Relaxed structures: amorphous Ge32As20Se48

A learned potential made each cell by melting and quenching, and set its density. DFT then relaxed only the atoms.

A cell of the glass (As16Ge26Se39), relaxed in r2SCAN-D3:
81
Lattice="13.2094 0 0 0 13.2094 0 0 0 13.2094" pbc="T T T"
Se 8.391 4.609 0.526
Se 3.981 7.274 0.534
Se 2.507 0.586 0.66
As 12.66 0.882 1.136
As 7.623 8.315 1.141
As 10.238 1.429 1.237
As 10.096 8.144 1.226
Ge 4.212 5.162 1.628
Se 11.924 4.501 1.742
Ge 12.464 11.714 1.718
As 8.99 12.502 1.783
As 5.972 1.343 2.01
Ge 9.93 5.805 1.967
Se 4.597 10.765 1.975
Ge 4.031 13.065 2.278
Se 0.56 7.62 2.42
Se 2.298 4.119 2.544
Se 1.002 10.915 3.233
Se 5.933 5.056 3.285
As 10.67 11.656 3.335
As 0.183 1.554 3.426
Ge 10.621 9.217 3.448
As 7.931 0.717 3.507
Ge 1.459 5.942 3.787
Ge 11.468 4.118 4.052
As 7.365 10.29 4.097
Se 9.442 5.305 4.258
Ge 12.985 8.858 4.417
Se 3.33 0.13 4.527
Se 11.287 1.823 4.582
As 1.009 12.814 4.754
Se 5.315 9.392 4.992
Se 3.041 7.05 5.188
Se 8.986 8.873 5.167
Ge 4.785 5.44 5.346
Se 7.386 12.396 5.265
Se 13.19 5.03 5.411
Se 7.32 2.672 6.34
Se 3.56 3.662 6.414
Se 6.585 6.189 6.737
Se 11.46 12.26 7.044
Ge 5.872 8.449 7.097
Ge 5.293 2.404 7.429
Se 4.59 0.058 7.662
Ge 12.771 10.355 7.728
As 2.135 0.295 8.325
As 10.989 2.61 8.484
Se 7.332 9.619 8.491
Se 3.963 8.283 8.578
Ge 8.281 2.639 8.742
Ge 0.228 3.905 8.714
Se 11.77 5.986 8.681
Se 1.769 11.229 8.798
Se 8.308 0.157 8.973
Ge 10.718 0.223 8.954
Ge 4.427 5.778 9.274
Se 5.526 2.912 9.744
Se 11.323 9.567 9.689
Ge 13.2 7.837 9.89
Se 2.104 5.575 10.004
Ge 5.216 0.434 10.213
Ge 5.785 8.863 10.311
Se 2.677 1.06 10.583
Se 8.806 6.957 10.666
Ge 10.76 5.588 10.847
Ge 10.909 3.087 10.913
As 11.719 13.004 11.15
Se 0.091 3.133 11.179
Se 4.228 10.722 11.36
Ge 1.982 12.153 11.833
Ge 5.001 6.073 11.878
Ge 10.827 10.709 11.859
As 9.836 1.161 12.029
Se 12.429 6.778 12.129
Ge 1.268 5.123 12.31
As 7.474 6.473 12.611
Se 7.677 10.044 12.702
Se 4.708 3.883 12.908
Se 6.406 0.372 13.069
Se 12.929 10.204 13.185
Ge 5.664 11.263 13.162

A cell of the glass (As16Ge25Se38), relaxed in r2SCAN-D3:
79
Lattice="13.0994 0 0 0 13.0994 0 0 0 13.0994" pbc="T T T"
Se 8.994 0.512 0.226
As 1.722 1.036 0.333
Ge 5.045 0.324 0.374
Ge 10.618 7.944 0.638
Se 8.529 6.947 0.76
Se 7.05 10.552 0.942
As 1.309 8.93 1.077
Ge 12.639 10.638 1.184
Ge 8.939 2.695 1.447
Ge 0.174 2.596 1.544
Se 2.781 6.334 1.49
As 3.333 10.288 1.594
Se 11.806 5.937 1.73
As 7.17 12.803 1.657
As 3.418 3.894 1.763
Se 3.377 0.802 2.097
Se 10.755 9.634 2.243
Se 11.099 2.317 2.795
Ge 0.912 5.857 2.818
Se 0.254 12.143 2.875
Se 6.114 6.527 3.082
Ge 8.453 7.263 3.228
As 1.528 3.547 3.346
As 3.951 8.79 3.538
Ge 11.569 0.167 3.975
Ge 6.41 9.274 4.01
Se 5.648 3.27 4.256
Se 9.509 12.142 4.375
Se 0.226 7.492 4.476
Se 5.863 12.131 4.819
Se 8.876 4.968 4.959
Se 2.585 10.176 5.056
As 8.772 1.194 5.261
Ge 6.308 5.442 5.382
Se 3.105 1.111 5.775
Se 10.261 8.618 6.072
Ge 3.848 11.9 6.119
As 12.386 0.713 6.33
Ge 5.324 2.113 6.256
Se 2.726 5.404 6.26
Se 6.428 8.506 6.37
Ge 1.127 2.711 6.543
Ge 9.795 6.34 6.628
Ge 0.668 6.597 6.628
As 6.922 0.218 6.67
As 8.38 9.713 7.11
Ge 3.51 8.854 7.178
Se 10.269 1.326 7.252
Se 11.878 5.154 7.355
Se 12.964 11.817 7.467
Se 0.894 8.501 8.02
Se 5.367 3.412 8.252
Se 3.963 11.072 8.275
Se 8.282 6.25 8.442
Ge 3.246 4.491 8.454
Se 1.555 2.908 8.946
As 8.933 8.459 9.198
As 12.642 0.176 9.34
Se 8.416 2.551 9.573
Ge 11.012 5.465 9.948
Se 3.76 6.25 9.947
Ge 1.516 7.193 10.246
Se 10.773 12.243 10.415
As 10.619 2.894 10.475
Se 6.603 12.369 10.606
Se 7.07 8.792 10.653
Se 1.15 11.038 10.803
Se 0.157 5.223 11.147
Ge 7.335 1.477 11.502
Se 11.385 8.523 11.604
Ge 4.215 12.021 11.559
Ge 2.115 9.088 11.85
Ge 8.178 10.735 11.785
Ge 12.119 10.864 11.825
Se 5.153 2.508 12.355
Se 9.746 4.027 12.518
As 4.43 9.638 12.544
As 2.575 3.189 12.629
Ge 12.201 4.24 13.077

A cell of the glass (As16Ge26Se39), relaxed in r2SCAN-D3:
81
Lattice="13.2094 0 0 0 13.2094 0 0 0 13.2094" pbc="T T T"
Se 9.163 12.146 0.229
Se 5.049 4.878 0.417
Se 0.716 5.955 0.503
As 8.675 6.453 0.462
As 12.533 10.098 0.493
As 6.895 8.116 0.552
Se 10.728 8.595 0.594
Ge 7.332 4.514 1.047
As 0.556 3.68 1.168
Se 3.454 8.311 1.348
Ge 11.256 12.08 1.385
As 13.042 0.632 1.554
Se 11.397 3.317 1.698
Se 4.829 11.887 1.695
As 5.238 6.793 1.915
Se 1.261 11.894 2.002
Ge 11.369 6.951 2.389
Ge 1.685 7.061 2.357
Ge 8.344 11.508 2.385
Se 3.464 2.08 2.606
Ge 7.714 9.118 2.641
As 6.567 0.016 2.798
Ge 3.057 13.028 3
Se 7.504 4.447 3.369
Se 0.073 8.391 3.406
Ge 1.432 3.233 3.568
Se 10.381 11.892 3.597
Se 2.746 5.425 3.767
Se 9.54 8.113 3.834
As 6.052 8.638 4.38
Ge 7.742 6.556 4.836
Ge 5.791 12.294 4.992
Se 3.416 11.971 5.074
Se 11.975 3.617 5.439
Ge 3.29 7.26 5.517
As 7.214 10.419 5.636
As 0.21 1.718 5.89
Se 10.829 6.512 6.393
Se 6.103 0.911 6.5
As 0.407 9.379 6.503
Ge 8.668 0.536 6.895
Se 4.456 5.542 6.879
Se 1.904 2.95 7.106
Se 8.725 3.039 7.172
Se 1.445 7.336 7.196
Ge 12.718 5.209 7.349
Se 9.976 10.246 7.434
Ge 11.529 8.498 7.463
Se 11.949 0.847 7.71
Se 7.763 6.999 7.773
Ge 11.075 3.131 7.894
Se 4.413 9.328 8.031
Ge 6.544 10.593 8.025
Ge 5.473 7.076 8.305
Se 0.92 10.845 8.387
Ge 8.406 9.085 8.836
Ge 5.898 12.961 8.816
Se 5.881 3.209 9.101
Se 8.289 0.096 9.422
As 1.147 2.452 9.379
Se 2.778 0.579 9.62
Ge 8.237 2.666 9.725
As 11.858 7.664 9.729
Ge 0.118 9.555 10.192
Ge 4.264 2.337 10.538
Ge 4.065 9.13 10.505
Se 2.554 4.003 10.594
Se 5.234 7.053 10.685
As 9.797 8.482 10.865
As 8.852 6.153 11.219
Se 11.006 5.034 11.419
Se 1.939 8.588 11.403
Se 11.252 1.196 11.526
Se 5.352 10.866 11.467
Se 12.05 11.09 11.515
Ge 1.473 12.399 11.517
As 0.301 1.33 12.386
Se 5.286 1.348 12.407
Ge 3.925 12.582 12.578
Ge 10.465 3.126 12.727
Se 8.182 2.597 13.066

A cell of the glass (As16Ge26Se38), relaxed in r2SCAN-D3:
80
Lattice="13.1489 0 0 0 13.1489 0 0 0 13.1489" pbc="T T T"
Se 6.877 11.639 0.005
Ge 11.561 4.81 0.678
Se 9.253 5.316 0.878
Se 12.836 6.838 0.863
Se 5.64 6.911 1.057
As 11.624 1.124 1.321
Ge 2.301 8.502 1.642
As 0.723 0.158 1.732
As 4.248 13.08 1.728
Se 5.267 3.105 1.762
As 3.771 10.651 1.76
Ge 6.458 12.078 2.385
As 12.248 3.272 2.462
Ge 3.181 4.143 2.63
Se 9.584 10.848 2.563
Se 7.949 1.018 2.723
As 4.188 7.419 2.891
Ge 1.953 1.867 3.133
As 9.15 5.49 3.221
As 0.013 6.482 3.232
As 11.856 9.96 3.202
Ge 5.424 9.578 3.428
Ge 12.984 12.1 3.642
Se 1.105 8.577 3.857
Se 3.463 0.151 3.982
As 10.318 3.486 4.035
Ge 9.144 12.626 4.013
As 7.678 8.499 4.052
As 10.879 6.963 4.195
Se 11.282 0.381 4.768
Se 4.305 4.023 4.915
Ge 5.932 1.758 4.976
Se 0.866 2.312 5.255
Se 6.588 6.956 5.489
Se 4.443 10.29 5.509
Ge 11.228 9.959 5.585
As 11.554 5.071 5.667
Se 0.972 11.81 5.742
Ge 8.804 9.769 5.851
Se 8.137 12.069 6.078
Ge 2.883 2.76 6.339
Se 7.933 2.461 6.415
Ge 4.935 8.272 6.63
Se 2.877 7.029 6.723
As 11.906 12.079 6.728
Se 12.492 8.357 6.837
Se 4.524 1.156 7.235
Se 10.02 5.408 7.546
Se 5.817 4.921 7.961
Ge 6.355 2.62 8.126
Ge 10.688 7.627 8.197
Se 8.822 9.098 8.159
Se 1.954 3.693 8.299
Ge 3.503 5.422 8.324
Se 5.48 9.024 8.824
Ge 3.066 9.574 9.242
Se 0.122 10.831 9.274
Se 7.367 12.506 9.516
Se 11.271 0.575 10.104
Ge 6.774 1.519 10.348
Se 11.46 7.617 10.487
Ge 3.764 6.126 10.605
As 6.158 6.713 10.573
As 3.695 11.566 10.672
Ge 11.783 9.981 10.939
Ge 9.239 12.864 10.93
Ge 1.316 11.854 11.182
Se 2.699 8.108 11.337
Se 4.65 1.543 11.362
Se 1.282 1.091 11.483
Se 12.004 4.016 11.641
Se 9.591 10.614 11.657
Se 6.889 4.685 11.751
Se 8.429 1.7 12.05
Ge 12.178 1.673 12.051
Se 2.965 4.708 12.313
Ge 5.146 8.228 12.314
Ge 5.005 3.541 12.599
Ge 4.818 10.616 12.678
Se 0.041 10.591 12.793

A cell of the glass (As16Ge25Se38), relaxed in r2SCAN-D3:
79
Lattice="13.0994 0 0 0 13.0994 0 0 0 13.0994" pbc="T T T"
Se 6.81 0.158 0.039
Se 1.121 1.329 0.1
As 12.804 5.219 0.431
Ge 6.119 7.126 0.751
Ge 7.895 9.245 0.79
Ge 12.417 2.839 0.948
Se 2.032 5.118 0.913
Ge 0.467 11.971 0.912
Ge 3.372 0.547 0.975
Se 4.019 8.296 1.284
Se 12.827 8.715 1.844
Se 2.804 11.64 1.926
Se 9.879 12.481 2.083
Se 4.554 2.232 2.212
Se 9.675 6.122 2.488
Ge 12.313 6.413 2.719
Se 6.255 5.966 2.971
As 9.373 10.338 3.036
Ge 4.114 6.891 3.15
As 2.059 5.405 3.3
Ge 12.273 2.153 3.375
Se 8.513 2.526 3.556
Ge 11.681 9.593 3.692
Ge 2.971 3.083 3.76
Ge 10.207 0.859 3.942
Se 1.295 1.39 4.127
Se 6.094 11.308 4.141
Ge 9.576 4.524 4.225
Se 12.795 11.588 4.367
Ge 9.048 7.649 4.701
Se 11.914 4.103 4.793
Ge 8.282 11.208 5.118
As 3.947 8.435 5.286
Se 11.404 8.026 5.424
Se 1.602 8.429 5.638
Se 4.099 3.729 5.784
Se 3.046 12.142 5.796
Se 8.668 5.599 6.08
Ge 1.118 10.743 6.12
As 4.872 10.683 6.15
As 9.861 12.869 6.134
Se 5.011 6.941 6.792
Se 7.947 9.563 6.808
Se 6.424 0.499 7.016
As 8.537 1.69 7.17
Ge 11.285 3.571 7.266
Se 13.018 1.769 7.518
Ge 5.089 2.368 7.512
Se 12.694 5.648 7.741
Se 0.142 11.041 8.205
Ge 1.92 4.069 8.329
Se 6.358 4.098 8.504
Ge 8.837 10.418 8.902
Ge 4.325 7.555 9.044
Ge 0.799 8.778 9.046
Se 3.368 1.715 9.077
Se 3.222 9.587 9.152
Se 10.226 8.559 9.298
As 10.349 12.329 9.389
As 8.676 1.045 9.618
As 12.808 1.502 9.889
As 12.456 5.617 10.131
Se 3.02 5.832 10.089
Se 6.835 10.76 10.166
Se 10.212 4.755 10.328
Se 6.28 7.346 10.337
Ge 10.554 2.396 10.58
Se 0.739 3.612 10.61
As 6.397 3.481 10.816
As 4.197 2.417 11.233
Ge 10.989 9.411 11.423
As 0.351 9.166 11.565
Se 0.816 11.506 11.591
Ge 5.187 5.608 11.668
As 10.317 11.766 11.777
As 4.698 0.082 12.006
Ge 7.91 11.235 12.241
Se 9.673 8.019 12.89
Se 10.436 1.987 12.986

A cell of the glass (As16Ge26Se39), relaxed in r2SCAN-D3:
81
Lattice="13.2094 0 0 0 13.2094 0 0 0 13.2094" pbc="T T T"
Se 4.654 8.987 0.331
Se 10.391 8.377 0.364
As 0.573 6.147 0.64
Ge 10.26 5.237 0.849
Ge 9.987 1.144 1.086
Se 8.952 3.202 1.124
Se 0.425 10.457 1.06
Se 12.324 0.9 1.206
Se 2.512 3.124 1.271
Ge 12.569 8.236 1.418
Se 2.789 12.632 1.49
Ge 4.172 1.337 1.593
Se 12.468 4.665 1.948
As 9.746 11.004 1.937
Ge 7.208 6.132 2.014
Se 2.359 6.803 2.146
Ge 12.005 11.948 2.237
Ge 3.958 4.976 2.397
Se 7.236 8.458 2.695
As 8.727 13.055 2.763
As 3.931 11.263 3.125
Se 5.438 1.631 3.519
Se 12.123 8.435 3.711
As 10.515 6.62 4.059
Se 1.846 10.478 4.063
Se 7.491 4.975 4.176
Se 0.46 1.138 4.381
Ge 8.549 8.008 4.661
As 12.435 12.321 4.677
Ge 4.28 13.102 4.721
Ge 10.189 0.265 4.864
Se 3.494 4.726 4.995
Ge 1.112 5.776 5.085
Se 10.368 2.643 5.217
As 6.816 6.654 5.767
Se 9.439 9.896 5.807
Ge 2.312 0.829 5.866
Se 11.087 6.408 6.347
Se 5.647 12.085 6.296
Ge 2.247 10.402 6.401
Se 6.151 2.598 6.682
Ge 2.495 3.246 6.666
Se 0.31 4.034 6.708
Se 3.967 8.803 6.696
Ge 2.042 7.257 6.992
As 8.874 13.104 7.049
Ge 10.92 8.69 7.359
Se 0.5 9.152 7.399
Ge 9.716 2.193 7.471
Se 1.815 12.459 7.564
As 8.098 6.098 7.84
Ge 5.058 0.689 7.978
Ge 7.765 3.629 8.043
Se 10.368 11.872 8.485
Ge 3.297 4.27 8.886
Se 11.493 2.307 9.128
Se 2.182 6.362 9.245
As 6.252 7.11 9.194
As 6.735 10.848 9.25
Se 4.289 10.365 9.728
Se 6.747 13.152 9.693
Ge 5.439 4.96 10.015
Se 9.477 8.362 9.983
Ge 11.209 0.195 10.094
Se 7.201 3.386 10.35
Se 2.353 2.684 10.483
Se 13.139 8.545 10.938
Se 0.075 12.612 10.876
As 7.551 7.638 11.293
Ge 11.114 7.466 11.469
Ge 7.302 10.153 11.564
Se 11.104 5.154 11.68
As 3.76 11.788 11.662
As 3.116 9.401 11.786
Se 9.382 0.273 11.962
Ge 12.309 10.653 12.025
Se 4.591 5.417 12.225
Ge 3.704 3.251 12.311
As 9.632 11.038 12.497
Se 5.386 1.607 12.801
As 5.673 11.163 13.134
